Relaxed structures from a DFT study of the etch step *NbOCl2 + *Cl → NbOCl3(g) (the Nb is an adatom, and takes Cl from the terrace) on Nb(110) with 3.3 Cl per nm² on its terrace

They can include metastable forms and reference structures, such as a clean host or a free molecule. Learned potentials proposed many of the starting structures, and made any amorphous part.

A slab (Cl6Nb65O), relaxed in r2SCAN+rVV10 with the first 32 atoms held:
72
Lattice="11.4108 0 0 -3.8036 10.7582 0 0 0 22.5" pbc="T T F"
Nb 0.951 1.345 6
Nb 3.804 1.345 6
Nb 6.656 1.345 6
Nb 9.509 1.345 6
Nb 0 4.034 6
Nb 2.853 4.034 6
Nb 5.705 4.034 6
Nb 8.558 4.034 6
Nb -0.951 6.724 6
Nb 1.902 6.724 6
Nb 4.755 6.724 6
Nb 7.607 6.724 6
Nb -1.902 9.413 6
Nb 0.951 9.413 6
Nb 3.804 9.413 6
Nb 6.656 9.413 6
Nb 0 0 8.329
Nb 2.853 0 8.329
Nb 5.705 0 8.329
Nb 8.558 0 8.329
Nb -0.951 2.69 8.329
Nb 1.902 2.69 8.329
Nb 4.755 2.69 8.329
Nb 7.607 2.69 8.329
Nb -1.902 5.379 8.329
Nb 0.951 5.379 8.329
Nb 3.804 5.379 8.329
Nb 6.656 5.379 8.329
Nb -2.853 8.069 8.329
Nb 0 8.069 8.329
Nb 2.853 8.069 8.329
Nb 5.705 8.069 8.329
Nb 6.647 1.319 10.633
Nb 9.523 1.342 10.62
Nb 5.745 4.032 10.63
Nb -0.94 6.743 10.644
Nb 4.734 6.734 10.568
Nb 7.64 6.692 10.613
Nb 1.846 6.755 10.631
Nb -1.915 9.417 10.645
Nb 0.965 1.344 10.671
Nb 3.816 1.368 10.653
Nb 0.003 4.029 10.699
Nb 2.824 4.028 10.659
Nb 8.607 4.022 10.683
Nb 0.929 9.446 10.698
Nb 3.782 9.423 10.659
Nb 6.66 9.408 10.678
Nb 3.714 5.385 12.753
Nb 0.021 0.049 12.932
Nb 8.582 0.027 12.93
Nb 5.687 0.061 12.932
Nb 7.69 2.528 12.916
Nb 6.704 5.326 12.943
Nb -1.831 5.443 12.945
Nb 5.718 8.009 12.885
Nb 8.536 7.988 12.948
Nb 2.898 0.068 13.009
Nb -0.915 2.603 13.025
Nb 1.889 2.68 13.034
Nb 4.857 2.807 13.039
Nb -0.113 8.139 13.004
Nb 2.748 8.084 13.034
Nb 0.919 5.437 13.095
O 5.16 4.572 14.23
Nb 4.77 6.528 14.744
Cl 8.339 4.147 14.771
Cl -2.222 9.561 14.808
Cl 3.466 1.724 14.906
Cl 0.442 3.704 14.925
Cl 4.302 9.074 14.923
Cl 1.201 7.215 14.983

A slab (Cl6Nb65O), relaxed in r2SCAN+rVV10 with the first 32 atoms held:
72
Lattice="11.4108 0 0 -3.8036 10.7582 0 0 0 22.5" pbc="T T F"
Nb 0.951 1.345 6
Nb 3.804 1.345 6
Nb 6.656 1.345 6
Nb 9.509 1.345 6
Nb 0 4.034 6
Nb 2.853 4.034 6
Nb 5.705 4.034 6
Nb 8.558 4.034 6
Nb -0.951 6.724 6
Nb 1.902 6.724 6
Nb 4.755 6.724 6
Nb 7.607 6.724 6
Nb -1.902 9.413 6
Nb 0.951 9.413 6
Nb 3.804 9.413 6
Nb 6.656 9.413 6
Nb 0 0 8.329
Nb 2.853 0 8.329
Nb 5.705 0 8.329
Nb 8.558 0 8.329
Nb -0.951 2.69 8.329
Nb 1.902 2.69 8.329
Nb 4.755 2.69 8.329
Nb 7.607 2.69 8.329
Nb -1.902 5.379 8.329
Nb 0.951 5.379 8.329
Nb 3.804 5.379 8.329
Nb 6.656 5.379 8.329
Nb -2.853 8.069 8.329
Nb 0 8.069 8.329
Nb 2.853 8.069 8.329
Nb 5.705 8.069 8.329
Nb 5.723 4.028 10.613
Nb 4.739 6.731 10.57
Nb 7.648 6.706 10.608
Nb 1.866 6.753 10.648
Nb 3.777 9.416 10.645
Nb 0.95 1.342 10.682
Nb 6.653 1.339 10.66
Nb 9.5 1.331 10.656
Nb 3.808 1.355 10.659
Nb 0.018 4.033 10.651
Nb 2.827 4.026 10.66
Nb 8.6 4.017 10.658
Nb -0.941 6.726 10.665
Nb -1.909 9.412 10.664
Nb 0.936 9.438 10.683
Nb 6.662 9.418 10.684
Nb -1.854 5.366 12.847
Nb 3.74 5.38 12.78
Nb 0.038 0.026 12.871
Nb 5.683 0.032 12.86
Nb 6.715 5.304 12.854
Nb 5.748 8.025 12.891
Nb 7.648 2.622 12.959
Nb 1.882 2.703 13.041
Nb 4.824 2.788 13.04
Nb 8.532 7.979 12.99
Nb -0.087 8.135 13.028
Nb 4.702 10.745 13.042
Nb 2.876 0.069 13.052
Nb -0.927 2.664 13.058
Nb 0.946 5.429 13.087
Nb 2.803 8.092 13.069
O 5.254 4.524 14.231
Nb 4.922 6.473 14.76
Cl 9.044 1.638 14.923
Cl 3.405 1.748 14.932
Cl 0.405 3.763 14.934
Cl -1.753 9.233 14.872
Cl 1.263 7.178 14.965
Cl 4.374 8.953 15.02

A slab (Cl6Nb65O), relaxed in r2SCAN+rVV10 with the first 32 atoms held:
72
Lattice="11.4108 0 0 -3.8036 10.7582 0 0 0 22.5" pbc="T T F"
Nb 0.951 1.345 6
Nb 3.804 1.345 6
Nb 6.656 1.345 6
Nb 9.509 1.345 6
Nb 0 4.034 6
Nb 2.853 4.034 6
Nb 5.705 4.034 6
Nb 8.558 4.034 6
Nb -0.951 6.724 6
Nb 1.902 6.724 6
Nb 4.755 6.724 6
Nb 7.607 6.724 6
Nb -1.902 9.413 6
Nb 0.951 9.413 6
Nb 3.804 9.413 6
Nb 6.656 9.413 6
Nb 0 0 8.329
Nb 2.853 0 8.329
Nb 5.705 0 8.329
Nb 8.558 0 8.329
Nb -0.951 2.69 8.329
Nb 1.902 2.69 8.329
Nb 4.755 2.69 8.329
Nb 7.607 2.69 8.329
Nb -1.902 5.379 8.329
Nb 0.951 5.379 8.329
Nb 3.804 5.379 8.329
Nb 6.656 5.379 8.329
Nb -2.853 8.069 8.329
Nb 0 8.069 8.329
Nb 2.853 8.069 8.329
Nb 5.705 8.069 8.329
Nb 3.749 1.308 10.611
Nb 6.685 1.316 10.631
Nb 9.549 1.376 10.627
Nb 2.825 4.068 10.619
Nb 5.707 4.061 10.56
Nb 4.749 6.777 10.623
Nb 6.65 9.397 10.622
Nb 0.947 1.349 10.673
Nb 8.57 4.015 10.657
Nb -0.002 4.052 10.702
Nb -0.949 6.707 10.688
Nb 1.861 6.737 10.661
Nb 7.609 6.709 10.688
Nb -1.89 9.4 10.684
Nb 0.964 9.415 10.678
Nb 3.789 9.421 10.678
Nb 4.667 2.642 12.661
Nb 8.694 0.034 12.895
Nb -0.899 2.682 12.932
Nb 6.542 5.374 12.933
Nb 3.765 5.45 12.925
Nb 8.492 8.086 12.864
Nb 7.597 10.7 12.93
Nb 2.824 0.044 13.023
Nb 7.604 2.584 13.014
Nb 2.799 8.062 12.953
Nb 5.707 8.064 12.963
Nb 5.758 0.071 13.092
Nb 1.956 2.784 13.077
Nb 9.47 5.262 13.052
Nb 0.92 5.428 13.05
Nb 0.054 8.119 13.065
O 6.018 1.917 14.247
Nb 5.153 3.785 14.79
Cl 4.019 9.325 14.8
Cl 1.138 1.147 14.85
Cl -0.691 6.492 14.894
Cl 7.746 4.323 15.033
Cl 0.398 9.875 14.955
Cl 2.683 4.498 15.118

A slab (Cl3Nb64), relaxed in r2SCAN+rVV10 with the first 32 atoms held:
67
Lattice="11.4108 0 0 -3.8036 10.7582 0 0 0 22.5" pbc="T T F"
Nb 0.951 1.345 6
Nb 3.804 1.345 6
Nb 6.656 1.345 6
Nb 9.509 1.345 6
Nb 0 4.034 6
Nb 2.853 4.034 6
Nb 5.705 4.034 6
Nb 8.558 4.034 6
Nb -0.951 6.724 6
Nb 1.902 6.724 6
Nb 4.755 6.724 6
Nb 7.607 6.724 6
Nb -1.902 9.413 6
Nb 0.951 9.413 6
Nb 3.804 9.413 6
Nb 6.656 9.413 6
Nb 0 0 8.329
Nb 2.853 0 8.329
Nb 5.705 0 8.329
Nb 8.558 0 8.329
Nb -0.951 2.69 8.329
Nb 1.902 2.69 8.329
Nb 4.755 2.69 8.329
Nb 7.607 2.69 8.329
Nb -1.902 5.379 8.329
Nb 0.951 5.379 8.329
Nb 3.804 5.379 8.329
Nb 6.656 5.379 8.329
Nb -2.853 8.069 8.329
Nb 0 8.069 8.329
Nb 2.853 8.069 8.329
Nb 5.705 8.069 8.329
Nb 6.653 1.343 10.649
Nb 0.936 1.35 10.646
Nb 9.51 1.367 10.602
Nb 2.861 4.03 10.644
Nb 5.715 4.026 10.639
Nb 8.553 4.021 10.609
Nb 1.893 6.702 10.638
Nb 3.79 1.356 10.664
Nb 0.003 4.037 10.655
Nb -0.939 6.714 10.686
Nb 4.771 6.722 10.676
Nb 7.628 6.723 10.666
Nb -1.902 9.41 10.699
Nb 0.961 9.431 10.705
Nb 3.788 9.413 10.698
Nb 6.644 9.412 10.681
Nb 11.362 0.035 12.876
Nb 2.776 0.096 12.939
Nb 8.578 0.087 12.92
Nb 1.883 2.713 12.897
Nb 4.747 2.689 12.87
Nb 7.605 2.677 12.874
Nb 10.429 2.708 12.86
Nb 3.861 5.333 12.873
Nb 9.492 5.319 12.948
Nb 6.716 5.352 12.891
Nb 2.835 7.946 12.9
Nb 5.746 8.046 12.945
Nb 8.51 8.078 12.871
Nb 5.702 0.062 13.016
Nb 1.01 5.347 12.951
Nb 0.075 8.077 13.038
Cl 3.968 9.271 14.735
Cl -0.589 6.382 14.826
Cl 0.362 9.87 14.867

A slab (Cl6Nb65O), relaxed in r2SCAN+rVV10 with the first 32 atoms held:
72
Lattice="11.4108 0 0 -3.8036 10.7582 0 0 0 22.5" pbc="T T F"
Nb 0.951 1.345 6
Nb 3.804 1.345 6
Nb 6.656 1.345 6
Nb 9.509 1.345 6
Nb 0 4.034 6
Nb 2.853 4.034 6
Nb 5.705 4.034 6
Nb 8.558 4.034 6
Nb -0.951 6.724 6
Nb 1.902 6.724 6
Nb 4.755 6.724 6
Nb 7.607 6.724 6
Nb -1.902 9.413 6
Nb 0.951 9.413 6
Nb 3.804 9.413 6
Nb 6.656 9.413 6
Nb 0 0 8.329
Nb 2.853 0 8.329
Nb 5.705 0 8.329
Nb 8.558 0 8.329
Nb -0.951 2.69 8.329
Nb 1.902 2.69 8.329
Nb 4.755 2.69 8.329
Nb 7.607 2.69 8.329
Nb -1.902 5.379 8.329
Nb 0.951 5.379 8.329
Nb 3.804 5.379 8.329
Nb 6.656 5.379 8.329
Nb -2.853 8.069 8.329
Nb 0 8.069 8.329
Nb 2.853 8.069 8.329
Nb 5.705 8.069 8.329
Nb 9.518 1.355 10.641
Nb -0.998 6.706 10.593
Nb 1.902 6.733 10.583
Nb 7.603 6.739 10.62
Nb 0.933 9.445 10.628
Nb 3.803 9.429 10.644
Nb 6.642 9.407 10.585
Nb 3.789 1.323 10.656
Nb 0.965 1.353 10.682
Nb 6.67 1.356 10.707
Nb 0.001 4.027 10.678
Nb 2.904 4.024 10.663
Nb 5.717 4.022 10.707
Nb 8.552 4.033 10.658
Nb 4.783 6.691 10.692
Nb -1.927 9.437 10.673
Nb 2.829 8.117 12.792
Nb 8.633 0.003 12.915
Nb 4.728 2.575 12.917
Nb 10.422 2.691 12.883
Nb 0.96 5.427 12.853
Nb 6.787 5.4 12.94
Nb -0.126 8.098 12.876
Nb 5.764 8.079 12.949
Nb 8.386 8.128 12.882
Nb 7.551 10.706 12.94
Nb 2.801 0.057 13.045
Nb 1.997 2.747 13.032
Nb 7.704 2.708 13.042
Nb -1.829 5.422 13.008
Nb 3.871 5.332 13.113
Nb 1.865 10.699 13.095
O -0.43 6.452 14.243
Cl 1.049 1.211 14.832
Cl 5.663 4.048 14.779
Nb 1.511 7.122 14.808
Cl 7.247 0.893 14.887
Cl 4.159 7.315 14.966
Cl 0.376 9.551 15.044
Cl 2.16 4.636 15.055

A slab (Cl6Nb65O), relaxed in r2SCAN+rVV10 with the first 32 atoms held:
72
Lattice="11.4108 0 0 -3.8036 10.7582 0 0 0 22.5" pbc="T T F"
Nb 0.951 1.345 6
Nb 3.804 1.345 6
Nb 6.656 1.345 6
Nb 9.509 1.345 6
Nb 0 4.034 6
Nb 2.853 4.034 6
Nb 5.705 4.034 6
Nb 8.558 4.034 6
Nb -0.951 6.724 6
Nb 1.902 6.724 6
Nb 4.755 6.724 6
Nb 7.607 6.724 6
Nb -1.902 9.413 6
Nb 0.951 9.413 6
Nb 3.804 9.413 6
Nb 6.656 9.413 6
Nb 0 0 8.329
Nb 2.853 0 8.329
Nb 5.705 0 8.329
Nb 8.558 0 8.329
Nb -0.951 2.69 8.329
Nb 1.902 2.69 8.329
Nb 4.755 2.69 8.329
Nb 7.607 2.69 8.329
Nb -1.902 5.379 8.329
Nb 0.951 5.379 8.329
Nb 3.804 5.379 8.329
Nb 6.656 5.379 8.329
Nb -2.853 8.069 8.329
Nb 0 8.069 8.329
Nb 2.853 8.069 8.329
Nb 5.705 8.069 8.329
Nb 9.513 1.355 10.646
Nb 2.899 4.019 10.648
Nb 8.56 4.055 10.643
Nb -1.004 6.709 10.617
Nb 1.911 6.728 10.588
Nb 0.933 9.431 10.632
Nb 6.644 9.408 10.607
Nb -1.915 9.455 10.637
Nb 3.802 1.336 10.688
Nb 0.965 1.356 10.686
Nb 6.672 1.352 10.674
Nb 0.006 4.028 10.674
Nb 5.706 4.01 10.651
Nb 4.793 6.702 10.697
Nb 7.588 6.736 10.686
Nb 3.8 9.436 10.651
Nb 2.849 8.124 12.804
Nb 8.582 0.002 12.926
Nb 4.806 2.639 12.877
Nb 10.43 2.734 12.86
Nb 0.968 5.394 12.861
Nb -0.117 8.072 12.887
Nb 8.425 8.217 12.918
Nb 2.795 0.017 13.032
Nb 2.018 2.736 13.026
Nb 7.686 2.75 12.973
Nb 3.896 5.302 13.047
Nb 6.682 5.271 12.967
Nb 5.743 8.14 12.979
Nb 7.54 10.732 12.953
Nb -1.827 5.428 13.053
Nb 1.852 10.666 13.074
O -0.355 6.438 14.259
Cl 7.087 1.093 14.836
Cl 1.11 1.193 14.838
Cl 7.82 6.622 14.823
Nb 1.574 7.078 14.819
Cl 2.242 4.608 15.042
Cl 4.201 7.247 14.966
Cl 0.408 9.527 15.046

A slab (Cl6Nb65O), relaxed in r2SCAN+rVV10 with the first 32 atoms held:
72
Lattice="11.4108 0 0 -3.8036 10.7582 0 0 0 22.5" pbc="T T F"
Nb 0.951 1.345 6
Nb 3.804 1.345 6
Nb 6.656 1.345 6
Nb 9.509 1.345 6
Nb 0 4.034 6
Nb 2.853 4.034 6
Nb 5.705 4.034 6
Nb 8.558 4.034 6
Nb -0.951 6.724 6
Nb 1.902 6.724 6
Nb 4.755 6.724 6
Nb 7.607 6.724 6
Nb -1.902 9.413 6
Nb 0.951 9.413 6
Nb 3.804 9.413 6
Nb 6.656 9.413 6
Nb 0 0 8.329
Nb 2.853 0 8.329
Nb 5.705 0 8.329
Nb 8.558 0 8.329
Nb -0.951 2.69 8.329
Nb 1.902 2.69 8.329
Nb 4.755 2.69 8.329
Nb 7.607 2.69 8.329
Nb -1.902 5.379 8.329
Nb 0.951 5.379 8.329
Nb 3.804 5.379 8.329
Nb 6.656 5.379 8.329
Nb -2.853 8.069 8.329
Nb 0 8.069 8.329
Nb 2.853 8.069 8.329
Nb 5.705 8.069 8.329
Nb 9.513 1.356 10.646
Nb 2.899 4.018 10.646
Nb 8.561 4.055 10.643
Nb -1.005 6.71 10.616
Nb 1.91 6.727 10.587
Nb 0.931 9.431 10.631
Nb 3.799 9.433 10.648
Nb 6.644 9.409 10.607
Nb -1.917 9.456 10.637
Nb 3.802 1.335 10.687
Nb 0.965 1.357 10.684
Nb 6.673 1.351 10.676
Nb 0.006 4.029 10.672
Nb 5.707 4.008 10.652
Nb 4.793 6.7 10.696
Nb 7.588 6.736 10.686
Nb 2.849 8.121 12.802
Nb 8.581 0.002 12.927
Nb 4.804 2.636 12.878
Nb 10.431 2.735 12.86
Nb 0.967 5.395 12.86
Nb -0.119 8.073 12.885
Nb 8.422 8.216 12.919
Nb 2.792 0.018 13.032
Nb 2.017 2.735 13.027
Nb 7.687 2.748 12.975
Nb 3.896 5.299 13.046
Nb 6.684 5.27 12.969
Nb 5.742 8.138 12.977
Nb 7.538 10.734 12.952
Nb -1.827 5.429 13.053
Nb 1.851 10.663 13.073
O -0.354 6.44 14.259
Cl 7.087 1.088 14.836
Cl 1.104 1.194 14.838
Cl 7.827 6.618 14.824
Nb 1.576 7.077 14.817
Cl 2.242 4.608 15.041
Cl 4.203 7.246 14.966
Cl 0.402 9.526 15.045
